Relaxed crystal structures

TiSn2O4 (P42/mbc), relaxed in r2SCAN+U:
{"group": "P4_2/mbc", "cell": {"a": 8.537, "c": 5.936}, "sites": [["Ti", "4d", 0, 0.5, 0.25], ["Sn", "8h", 0.148, 0.1634, 0], ["O", "8g", 0.6636, 0.1636, 0.25], ["O", "8h", 0.098, 0.6189, 0]]}

TiSnO3 (I4/m), relaxed in r2SCAN+U:
{"group": "I4/m", "cell": {"a": 12.426, "c": 3.744}, "sites": [["Ti", "8h", 0.4622, 0.1429, 0.5], ["Sn", "8h", 0.1779, 0.1369, 0.5], ["O", "8h", 0.605, 0.0219, 0.5], ["O", "8h", 0.5534, 0.2558, 0.5], ["O", "8h", 0.3312, 0.2091, 0.5]]}

Pb2TiO4 (P42/mbc), relaxed in r2SCAN+U:
{"group": "P4_2/mbc", "cell": {"a": 8.688, "c": 6.043}, "sites": [["Ti", "4d", 0, 0.5, 0.25], ["Pb", "8h", 0.1449, 0.1583, 0], ["O", "8g", 0.6597, 0.1597, 0.25], ["O", "8h", 0.0932, 0.6177, 0]]}

TiSnO3 (P42/n), relaxed in r2SCAN+U:
{"group": "P4_2/n", "origin": 2, "cell": {"a": 12.405, "c": 3.817}, "sites": [["Ti", "8g", 0.1094, 0.7139, 0.2248], ["Sn", "8g", 0.0765, 0.1087, 0.3631], ["O", "8g", 0.0044, 0.1993, 0.7753], ["O", "8g", 0.0414, 0.5808, 0.2025], ["O", "8g", 0.1464, 0.7245, 0.7222]]}

Ti3Sn9O16 (C222), relaxed in r2SCAN+U:
{"group": "C222", "cell": {"a": 12.125, "b": 12.114, "c": 6.009}, "sites": [["Sn", "2a", 0, 0, 0], ["Ti", "2d", 0, 0, 0.5], ["Ti", "2b", 0, 0.5, 0], ["Ti", "2c", 0.5, 0, 0.5], ["O", "4g", 0, 0.1701, 0], ["O", "4h", 0, 0.1636, 0.5], ["O", "4e", 0.3375, 0, 0], ["O", "4f", 0.3377, 0, 0.5], ["O", "8l", 0.1122, 0.0109, 0.7401], ["O", "8l", 0.0103, 0.6075, 0.7495], ["Sn", "8l", 0.9059, 0.7555, 0.7456], ["Sn", "8l", 0.2605, 0.9061, 0.7487]]}

Ti3Sn8TaO16 (C222), relaxed in r2SCAN+U:
{"group": "C222", "cell": {"a": 12.18, "b": 12.113, "c": 5.997}, "sites": [["Ta", "2a", 0, 0, 0], ["Ti", "2d", 0, 0, 0.5], ["Ti", "2b", 0, 0.5, 0], ["Ti", "2c", 0.5, 0, 0.5], ["O", "4g", 0, 0.1664, 0], ["O", "4h", 0, 0.1657, 0.5], ["O", "4e", 0.3387, 0, 0], ["O", "4f", 0.3381, 0, 0.5], ["O", "8l", 0.1135, 0.0119, 0.7621], ["O", "8l", 0.0101, 0.6076, 0.7495], ["Sn", "8l", 0.906, 0.7551, 0.745], ["Sn", "8l", 0.26, 0.9073, 0.7505]]}

GaTi2Sn8TaO16 (C222), relaxed in r2SCAN+U:
{"group": "C222", "cell": {"a": 12.143, "b": 12.067, "c": 5.969}, "sites": [["Ta", "2a", 0, 0, 0], ["Ga", "2d", 0, 0, 0.5], ["Ti", "2b", 0, 0.5, 0], ["Ti", "2c", 0.5, 0, 0.5], ["O", "4g", 0, 0.1662, 0], ["O", "4h", 0, 0.1623, 0.5], ["O", "4e", 0.3377, 0, 0], ["O", "4f", 0.3376, 0, 0.5], ["O", "8l", 0.1112, 0.0106, 0.7557], ["O", "8l", 0.0103, 0.6083, 0.7493], ["Sn", "8l", 0.9055, 0.757, 0.7424], ["Sn", "8l", 0.2599, 0.9058, 0.7493]]}

MnTi3O8 (C2/m), relaxed in r2SCAN+U:
{"group": "C2/m", "cell": {"a": 14.309, "b": 2.948, "c": 14.208, "beta": 89.58}, "sites": [["Mn", "4i", 0.2599, 0, 0.0867], ["Ti", "4i", 0.0938, 0, 0.7458], ["Ti", "4i", 0.763, 0, 0.593], ["Ti", "4i", 0.5913, 0, 0.2328], ["O", "4i", 0.1823, 0, 0.9783], ["O", "4i", 0.9712, 0, 0.8246], ["O", "4i", 0.6827, 0, 0.4737], ["O", "4i", 0.4729, 0, 0.3096], ["O", "4i", 0.3508, 0, 0.1812], ["O", "4i", 0.1885, 0, 0.6511], ["O", "4i", 0.8524, 0, 0.6918], ["O", "4i", 0.6947, 0, 0.1434]]}

MnTiO4 (P4/m), relaxed in r2SCAN+U:
{"group": "P4/m", "cell": {"a": 14.086, "c": 2.921}, "sites": [["Mn", "4j", 0.2522, 0.0873, 0], ["Mn", "4k", 0.2339, 0.9117, 0.5], ["Ti", "4k", 0.2541, 0.5953, 0.5], ["Ti", "4j", 0.2326, 0.4071, 0], ["O", "4j", 0.174, 0.976, 0], ["O", "4k", 0.3113, 0.0218, 0.5], ["O", "4j", 0.347, 0.1809, 0], ["O", "4k", 0.1437, 0.8128, 0.5], ["O", "4k", 0.1742, 0.4716, 0.5], ["O", "4j", 0.3105, 0.527, 0], ["O", "4k", 0.3494, 0.6917, 0.5], ["O", "4j", 0.1437, 0.3013, 0]]}

MnTi3O8 (C2/m), relaxed in HSE06:
{"group": "C2/m", "cell": {"a": 14.247, "b": 2.927, "c": 14.161, "beta": 89.84}, "sites": [["Mn", "4i", 0.2592, 0, 0.0866], ["Ti", "4i", 0.0951, 0, 0.7447], ["Ti", "4i", 0.7645, 0, 0.5932], ["Ti", "4i", 0.5903, 0, 0.2317], ["O", "4i", 0.1833, 0, 0.9774], ["O", "4i", 0.9718, 0, 0.8248], ["O", "4i", 0.6827, 0, 0.4731], ["O", "4i", 0.4724, 0, 0.3092], ["O", "4i", 0.3495, 0, 0.1816], ["O", "4i", 0.1887, 0, 0.6507], ["O", "4i", 0.8529, 0, 0.6921], ["O", "4i", 0.6936, 0, 0.1426]]}

MnTi3O8 (Cmmm), relaxed in r2SCAN+U:
{"group": "Cmmm", "cell": {"a": 6.418, "b": 6.448, "c": 5.892}, "sites": [["Mn", "2a", 0, 0, 0], ["Ti", "2d", 0, 0, 0.5], ["Ti", "4l", 0, 0.5, 0.2478], ["O", "4g", 0.299, 0, 0], ["O", "4h", 0.3057, 0, 0.5], ["O", "8n", 0, 0.1928, 0.2444]]}

MnTi3O8 (P2), relaxed in r2SCAN+U:
{"group": "P2", "cell": {"a": 4.492, "b": 5.441, "c": 4.9, "beta": 90.74}, "sites": [["Mn", "1a", 0, 0.155, 0], ["Ti", "1b", 0, 0.8384, 0.5], ["Ti", "1c", 0.5, 0.6592, 0], ["Ti", "1d", 0.5, 0.3292, 0.5], ["O", "2e", 0.2628, 0.3884, 0.1661], ["O", "2e", 0.7239, 0.6239, 0.3344], ["O", "2e", 0.2279, 0.8975, 0.1684], ["O", "2e", 0.7752, 0.126, 0.3224]]}

MnTi3O8 (P2/m), relaxed in r2SCAN+U:
{"group": "P2/m", "cell": {"a": 4.548, "b": 2.947, "c": 9.097, "beta": 90.29}, "sites": [["Mn", "1a", 0, 0, 0], ["Ti", "1c", 0, 0, 0.5], ["Ti", "2n", 0.4997, 0.5, 0.2444], ["O", "2m", 0.2993, 0, 0.1459], ["O", "2m", 0.3055, 0, 0.6571], ["O", "2n", 0.1874, 0.5, 0.9053], ["O", "2n", 0.1976, 0.5, 0.4022]]}
